Relaxed structures: ZrIn6

In ZrIn6, every In atom was replaced by Zn or Sn. Each began in the structure of ZrIn6, and the atoms and the lattice relaxed within its symmetry.

ZrIn6 (Fm-3m), relaxed in AM05 (VASP):
{"group": "Fm-3m", "cell": {"a": 8.841}, "sites": [["In", "24d", 0, 0.25, 0.25], ["Zr", "4a", 0, 0, 0]]}

ZrIn6 (Fm-3m), relaxed in MS-PBEl (VASP):
{"group": "Fm-3m", "cell": {"a": 8.91}, "sites": [["In", "24d", 0, 0.25, 0.25], ["Zr", "4a", 0, 0, 0]]}

ZrZn6 (Fm-3m), relaxed in PBEsol (our DFT code):
{"group": "Fm-3m", "cell": {"a": 7.924}, "sites": [["Zn", "24d", 0, 0.25, 0.25], ["Zr", "4a", 0, 0, 0]]}

ZrZn6 (Fm-3m), relaxed in AM05 (VASP):
{"group": "Fm-3m", "cell": {"a": 7.935}, "sites": [["Zn", "24d", 0, 0.25, 0.25], ["Zr", "4a", 0, 0, 0]]}

ZrZn6 (Fm-3m), relaxed in MS-PBEl (VASP):
{"group": "Fm-3m", "cell": {"a": 7.99}, "sites": [["Zn", "24d", 0, 0.25, 0.25], ["Zr", "4a", 0, 0, 0]]}

ZrSn6 (Fm-3m), unstable to distortion according to a learned potential, relaxed in PBEsol (our DFT code):
{"group": "Fm-3m", "cell": {"a": 9.006}, "sites": [["Sn", "24d", 0, 0.25, 0.25], ["Zr", "4a", 0, 0, 0]]}

ZrSn6 (Fm-3m), unstable to distortion according to a learned potential, relaxed in AM05 (VASP):
{"group": "Fm-3m", "cell": {"a": 9.007}, "sites": [["Sn", "24d", 0, 0.25, 0.25], ["Zr", "4a", 0, 0, 0]]}

ZrSn6 (Fm-3m), unstable to distortion according to a learned potential, relaxed in MS-PBEl (VASP):
{"group": "Fm-3m", "cell": {"a": 9.061}, "sites": [["Sn", "24d", 0, 0.25, 0.25], ["Zr", "4a", 0, 0, 0]]}

ZrSn6 (Fm-3m), held on the lattice of ZrIn6, relaxed in r2SCAN (our DFT code):
{"group": "Fm-3m", "cell": {"a": 8.906}, "sites": [["Sn", "24d", 0, 0.25, 0.25], ["Zr", "4a", 0, 0, 0]]}

ZrSn6 (Fm-3m), held on the lattice of ZrIn6, relaxed in PBEsol (our DFT code):
{"group": "Fm-3m", "cell": {"a": 8.833}, "sites": [["Sn", "24d", 0, 0.25, 0.25], ["Zr", "4a", 0, 0, 0]]}

ZrSn6 (Fm-3m), held on the lattice of ZrIn6, relaxed in AM05 (VASP):
{"group": "Fm-3m", "cell": {"a": 8.841}, "sites": [["Sn", "24d", 0, 0.25, 0.25], ["Zr", "4a", 0, 0, 0]]}

ZrSn6 (Fm-3m), held on the lattice of ZrIn6, relaxed in MS-PBEl (VASP):
{"group": "Fm-3m", "cell": {"a": 8.91}, "sites": [["Sn", "24d", 0, 0.25, 0.25], ["Zr", "4a", 0, 0, 0]]}
